Relaxed structures from a DFT study of Al on Ta's site in Ta2O5 (C2/c)

They can include metastable forms and reference structures, such as a clean host or a free molecule. Learned potentials proposed many of the starting structures, and made any amorphous part.

A periodic cell (AlO50Ta19, charge -1, net moment 1 μB), relaxed in HSE06:
70
Lattice="6.4114 -7.3006 0.0282 -7.7548 -2.4335 5.341 -5.068 -7.3006 -5.3974" pbc="T T T"
Ta -0.61 -13.459 -4.121
Ta -3.619 -10.976 -3.975
O -5.303 -6.72 -4.033
Al -3.543 -6.134 -3.793
O -1.752 -14.949 -3.369
O -1.805 -10.066 -3.373
O 2.178 -11.944 -2.815
O -4.298 -9.488 -2.808
O -0.786 -12.427 -2.581
O -7.186 -10.014 -2.583
O -0.767 -7.567 -2.554
O -3.278 -6.961 -2.058
O -3.303 -11.833 -2.029
O 3.129 -9.396 -2
Ta -1.416 -10.961 -1.456
Ta -7.827 -8.525 -1.49
Ta -1.449 -6.075 -1.463
O 0.345 -10.274 -1.354
O -6.071 -7.811 -1.373
Ta -4.259 -13.355 -1.281
O -6.065 -12.771 -1.306
Ta 2.133 -10.988 -1.313
Ta -4.268 -8.48 -1.293
O 0.336 -5.388 -1.347
Ta 2.112 -6.057 -1.204
O -2.532 -14.311 -0.67
O -8.865 -11.829 -0.713
O -2.457 -9.395 -0.696
O -2.45 -4.523 -0.685
O 3.981 -6.956 -0.635
O -4.883 -14.958 -0.097
O -4.957 -9.973 -0.135
O 1.469 -7.562 -0.111
O -4.953 -5.12 -0.13
O 1.438 -2.672 -0.108
O -7.876 -14.343 0.093
O -1.486 -11.942 0.085
O -7.85 -9.459 0.082
O -1.477 -7.032 0.101
O -1.459 -2.164 0.115
O -10.354 -10.047 0.629
O -3.969 -12.502 0.672
O -3.964 -7.618 0.672
O 2.424 -5.184 0.672
O -3.945 -2.766 0.681
Ta -8.593 -10.927 1.206
Ta -2.131 -8.526 1.238
Ta -8.575 -6.128 1.239
Ta -2.131 -3.668 1.234
O -6.775 -11.609 1.299
O -0.334 -9.187 1.332
O -6.766 -6.758 1.311
O -0.347 -4.337 1.34
Ta -5.006 -10.946 1.405
Ta 1.459 -8.541 1.442
Ta -4.995 -6.065 1.434
O -3.126 -10.067 1.996
O -9.54 -7.659 1.972
O -3.118 -5.2 2.003
O -5.608 -9.473 2.576
O 0.795 -7.039 2.575
O -5.611 -4.602 2.594
O -2.133 -7.554 2.792
O -8.543 -5.137 2.777
O -4.623 -2.088 3.338
O -4.621 -6.961 3.358
Ta -2.811 -10.945 3.918
Ta -2.814 -6.074 3.942
O -1.03 -10.247 3.999
Ta -5.668 -3.576 4.155

A periodic cell (AlO50Ta19, charge -2), relaxed in HSE06:
70
Lattice="6.4114 -7.3006 0.0282 -7.7548 -2.4335 5.341 -5.068 -7.3006 -5.3974" pbc="T T T"
Ta -0.602 -13.457 -4.135
O -5.307 -6.732 -4.041
Ta -3.63 -11.027 -3.925
Al -3.561 -6.076 -3.884
O -1.749 -14.954 -3.386
O -1.802 -10.066 -3.379
O 2.174 -11.936 -2.815
O -4.305 -9.492 -2.813
O -0.768 -12.444 -2.586
O -7.181 -10.004 -2.603
O -0.768 -7.561 -2.562
O -3.28 -6.95 -2.082
O -3.28 -11.843 -2.035
O 3.122 -9.389 -2.006
Ta -1.478 -11.004 -1.464
Ta -7.841 -8.505 -1.477
Ta -1.474 -6.06 -1.484
O -6.091 -12.691 -1.363
O 0.313 -10.295 -1.381
O -6.069 -7.818 -1.378
O 0.327 -5.398 -1.357
Ta 2.095 -10.974 -1.32
Ta -4.268 -8.462 -1.316
Ta -4.368 -13.534 -1.152
Ta 2.108 -6.054 -1.213
O -2.416 -14.259 -0.689
O -8.865 -11.829 -0.719
O -2.463 -9.391 -0.701
O 3.977 -6.959 -0.654
O -2.459 -4.522 -0.697
O -4.924 -14.898 -0.099
O -4.953 -9.956 -0.135
O 1.467 -7.567 -0.116
O -4.96 -5.118 -0.13
O 1.454 -2.685 -0.071
O -7.875 -14.339 0.076
O -1.465 -11.91 0.124
O -7.846 -9.461 0.079
O -1.483 -7.027 0.08
O -1.462 -2.162 0.104
O -10.349 -10.052 0.628
O -3.958 -12.489 0.669
O -3.962 -7.609 0.662
O 2.436 -5.205 0.667
O -3.953 -2.766 0.669
Ta -8.603 -10.93 1.21
Ta -2.126 -8.525 1.22
Ta -8.554 -6.127 1.223
Ta -2.14 -3.653 1.229
O -6.775 -11.605 1.288
O -0.338 -9.183 1.325
O -6.755 -6.766 1.324
O -0.359 -4.344 1.317
Ta -5.008 -10.944 1.391
Ta -4.988 -6.061 1.436
Ta 1.455 -8.52 1.456
O -3.125 -10.06 1.987
O -9.536 -7.645 1.952
O -3.13 -5.196 1.995
O -5.61 -9.472 2.567
O 0.798 -7.059 2.581
O -5.617 -4.607 2.602
O -2.133 -7.544 2.773
O -8.543 -5.136 2.772
O -4.628 -6.967 3.347
O -4.612 -2.102 3.346
Ta -2.808 -10.947 3.905
Ta -2.79 -6.059 3.932
O -1.031 -10.256 4.001
Ta -5.672 -3.601 4.182

A periodic cell (AlO50Ta19), relaxed in DD-RSH-CAM:
70
Lattice="6.4114 -7.3006 0.0282 -7.7548 -2.4335 5.341 -5.068 -7.3006 -5.3974" pbc="T T T"
Ta -0.647 -13.449 -4.158
O -5.345 -6.719 -4.018
Al -3.615 -6.28 -3.989
Ta -3.615 -11.002 -3.936
O -1.774 -14.939 -3.362
O -1.769 -10.028 -3.368
O -3.604 -4.646 -2.937
O -4.295 -9.51 -2.807
O -0.826 -7.419 -2.686
O -0.761 -12.443 -2.605
O -7.209 -9.987 -2.609
O -3.198 -11.81 -2.05
O 3.128 -9.404 -1.999
O -3.292 -7.01 -2.049
Ta -1.491 -10.958 -1.585
O 0.434 -10.419 -1.501
Ta -7.839 -8.48 -1.509
O -6.075 -7.845 -1.382
Ta -1.521 -6.125 -1.404
O 0.286 -5.44 -1.361
O -6.115 -12.738 -1.342
Ta -4.277 -8.504 -1.298
Ta 2.062 -6.049 -1.197
Ta -4.411 -13.556 -1.079
Ta 2.181 -10.899 -1.115
O -8.873 -11.83 -0.721
O -2.439 -9.398 -0.703
O -2.439 -14.259 -0.613
O 3.967 -6.984 -0.638
O -2.432 -4.552 -0.61
O -4.917 -5.173 -0.173
O -4.955 -14.957 -0.116
O -4.945 -9.966 -0.105
O 1.465 -7.556 -0.089
O 1.475 -2.691 -0.077
O -7.865 -9.456 0.038
O -7.906 -14.35 0.07
O -1.402 -11.781 0.134
O -1.475 -7.066 0.121
O -1.481 -2.201 0.115
O -3.959 -12.465 0.615
O -10.372 -10.065 0.59
O -3.977 -2.784 0.588
O -3.958 -7.638 0.666
O 2.426 -5.196 0.655
Ta -8.573 -10.892 1.141
Ta -8.479 -5.88 1.096
Ta -2.154 -8.572 1.249
O -6.781 -11.583 1.299
O -0.346 -9.171 1.346
O -6.78 -6.727 1.293
Ta -2.076 -3.689 1.269
Ta -5.026 -10.914 1.435
Ta -4.983 -6.101 1.42
O -0.328 -4.359 1.368
Ta 1.402 -8.445 1.517
O -3.134 -10.08 2.013
O -3.139 -5.196 2.002
O -9.982 -7.447 2.147
O -5.619 -9.478 2.587
O 0.794 -7.024 2.602
O -5.611 -4.624 2.559
O -2.161 -7.56 2.773
O -8.569 -5.122 2.752
O -4.655 -6.977 3.328
O -4.63 -2.107 3.315
Ta -2.808 -10.953 3.94
Ta -2.821 -6.088 3.917
O -1.027 -10.304 4.019
Ta -5.661 -3.638 4.124

A periodic cell (AlO50Ta19, charge -1, net moment 1 μB), relaxed in DD-RSH-CAM:
70
Lattice="6.4114 -7.3006 0.0282 -7.7548 -2.4335 5.341 -5.068 -7.3006 -5.3974" pbc="T T T"
Ta -0.612 -13.453 -4.127
Ta -3.618 -10.967 -3.971
O -5.311 -6.697 -4.027
Al -3.548 -6.137 -3.78
O -1.752 -14.941 -3.361
O -1.805 -10.059 -3.368
O 2.191 -11.956 -2.789
O -4.283 -9.496 -2.789
O -0.801 -12.417 -2.601
O -7.202 -10.002 -2.601
O -0.781 -7.56 -2.572
O -3.278 -6.971 -2.062
O -3.303 -11.839 -2.039
O 3.13 -9.405 -2.008
Ta -1.417 -10.964 -1.464
Ta -7.832 -8.525 -1.495
Ta -1.453 -6.079 -1.474
O 0.346 -10.307 -1.353
O -6.071 -7.844 -1.372
Ta -4.248 -13.351 -1.28
O -6.06 -12.811 -1.303
Ta 2.139 -10.993 -1.304
Ta -4.266 -8.486 -1.286
O 0.336 -5.423 -1.349
Ta 2.115 -6.061 -1.196
O -2.533 -14.313 -0.665
O -8.862 -11.839 -0.707
O -2.456 -9.402 -0.69
O -2.45 -4.532 -0.677
O 3.983 -6.966 -0.628
O -4.882 -14.955 -0.075
O -4.942 -9.965 -0.115
O 1.485 -7.552 -0.091
O -4.938 -5.11 -0.109
O 1.45 -2.662 -0.093
O -7.891 -14.354 0.073
O -1.502 -11.95 0.064
O -7.864 -9.468 0.063
O -1.492 -7.04 0.08
O -1.473 -2.173 0.095
O -10.349 -10.046 0.622
O -3.971 -12.498 0.664
O -3.964 -7.61 0.666
O 2.414 -5.171 0.662
O -3.945 -2.757 0.679
Ta -8.594 -10.923 1.199
Ta -2.133 -8.519 1.23
Ta -8.58 -6.124 1.23
Ta -2.134 -3.661 1.228
O -6.772 -11.578 1.298
O -0.333 -9.153 1.333
O -6.768 -6.724 1.312
O -0.347 -4.302 1.34
Ta -5.002 -10.94 1.413
Ta 1.463 -8.536 1.448
Ta -4.992 -6.061 1.443
O -3.123 -10.057 2.002
O -9.539 -7.652 1.976
O -3.116 -5.19 2.01
O -5.592 -9.482 2.594
O 0.811 -7.046 2.594
O -5.595 -4.61 2.61
O -2.147 -7.545 2.772
O -8.561 -5.129 2.755
O -4.626 -2.093 3.334
O -4.618 -6.969 3.352
Ta -2.813 -10.949 3.91
Ta -2.814 -6.079 3.934
O -1.028 -10.281 4
Ta -5.664 -3.583 4.16

A periodic cell (AlO50Ta19, charge -2), relaxed in DD-RSH-CAM:
70
Lattice="6.4114 -7.3006 0.0282 -7.7548 -2.4335 5.341 -5.068 -7.3006 -5.3974" pbc="T T T"
Ta -0.61 -13.453 -4.141
O -5.314 -6.707 -4.039
Ta -3.628 -11.02 -3.917
Al -3.562 -6.071 -3.874
O -1.747 -14.947 -3.376
O -1.799 -10.055 -3.376
O 2.187 -11.946 -2.79
O -4.29 -9.495 -2.795
O -0.779 -12.434 -2.608
O -7.194 -9.994 -2.621
O -0.783 -7.553 -2.583
O -3.28 -6.958 -2.087
O -3.273 -11.841 -2.05
O 3.122 -9.399 -2.016
Ta -1.483 -11.007 -1.477
Ta -7.844 -8.509 -1.485
Ta -1.479 -6.066 -1.492
O -6.097 -12.73 -1.359
O 0.315 -10.326 -1.381
O -6.066 -7.848 -1.38
O 0.326 -5.431 -1.358
Ta 2.101 -10.976 -1.308
Ta -4.262 -8.467 -1.308
Ta 2.108 -6.06 -1.203
Ta -4.364 -13.538 -1.141
O -2.417 -14.272 -0.678
O -8.862 -11.839 -0.713
O -2.462 -9.395 -0.696
O -2.458 -4.53 -0.692
O 3.979 -6.968 -0.646
O -4.909 -14.89 -0.078
O -4.938 -9.947 -0.116
O 1.481 -7.558 -0.094
O -4.945 -5.109 -0.112
O 1.467 -2.673 -0.054
O -7.89 -14.352 0.057
O -1.482 -11.918 0.1
O -7.859 -9.472 0.058
O -1.497 -7.037 0.061
O -1.477 -2.171 0.083
O -10.341 -10.052 0.617
O -3.962 -12.487 0.661
O -3.963 -7.601 0.656
O 2.42 -5.189 0.654
O -3.952 -2.757 0.67
Ta -8.602 -10.929 1.201
Ta -2.13 -8.519 1.211
Ta -8.555 -6.12 1.214
Ta -2.146 -3.648 1.222
O -6.768 -11.576 1.287
O -0.339 -9.152 1.327
O -6.756 -6.733 1.324
O -0.359 -4.309 1.32
Ta -5.003 -10.935 1.399
Ta -4.984 -6.057 1.442
Ta 1.46 -8.515 1.466
O -3.121 -10.051 1.994
O -9.529 -7.633 1.961
O -3.13 -5.187 2
O -5.596 -9.483 2.588
O 0.811 -7.074 2.606
O -5.602 -4.617 2.617
O -2.148 -7.536 2.754
O -8.558 -5.125 2.751
O -4.631 -6.977 3.34
O -4.615 -2.109 3.344
Ta -2.815 -10.951 3.897
Ta -2.799 -6.065 3.923
O -1.03 -10.29 4.005
Ta -5.668 -3.61 4.185
